Computed properties of MgCuAlTe3 (Cm)

MgCuAlTe3 was modelled from MgCuInTe3 (Cm; itself a constructed crystal) by replacing In by Al.

Method
Our DFT code relaxed the cell in HSE06, with our DFT code's soft PAW datasets, plane waves to 420 eV, Gaussian smearing of 0.02 eV, and energies, forces and stresses corrected to twice the k-points along each axis by r2SCAN's change. A copy was also relaxed with r2SCAN (our DFT code) and the machine-learned potential PET-OMat-S+D3(BJ).

Computing times, on virtual CPUs of a shared Intel Xeon server
Method | k-points | One run
HSE06 (our DFT code) | 4×4×3 | 3.1 min on 1 CPU
r2SCAN (our DFT code) | 6×6×4 | 2.6 min on 1 CPU
rSCAN (GPAW) | 6×6×4 | not given
B1WC (VASP) | 3×3×2 | not given
PET-OMat-S+D3(BJ) | n/a | under 1 s on 1 CPU
One run is the wall time to compute the 6-atom cell from scratch, at fixed geometry with those k-points, plus any analysis of its bands, orbitals and charges, which differs between methods. Semilocal runs correct the energies, forces and stresses of HSE06 (our DFT code) for a coarse k-mesh, and a single run's time leaves them out.

Spin-orbit coupling is left out of the properties listed below, though the crystal holds Te. The HSE06 k-mesh is coarse, which can put its gap about 0.05 eV off.

Structure
The crystal is monoclinic (Cm). Its primitive cell in POSCAR format:
MgCuAlTe3
1.0
7.2511 -2.1774 -0.0281
7.2511 2.1774 -0.0281
-2.6455 0 5.6429
Mg Cu Al Te
1 1 1 3
Direct
0.6637 0.6637 0.6778
0.9963 0.9963 0.9981
0.3359 0.3359 0.364
0.8409 0.8409 0.1149
0.493 0.493 0.7707
0.1634 0.1634 0.4016

Stability
At 0 K, PBEsol in our DFT code finds no imaginary vibration at the zone centre.

Properties
Band gap (eV): HSE06 gives 1.82, r2SCAN gives 1.29
Formation energy (eV/atom): HSE06 gives −0.665, r2SCAN gives −0.610, PET-OMat-S+D3(BJ) gives −0.413
Volume per atom (Å³): HSE06 gives 29.64, r2SCAN gives 29.46, PET-OMat-S+D3(BJ) gives 28.76
Bulk modulus (GPa): HSE06 gives 46, r2SCAN gives 48, PET-OMat-S+D3(BJ) gives 50
Shear modulus (GPa): HSE06 gives 20, r2SCAN gives 20, PET-OMat-S+D3(BJ) gives 17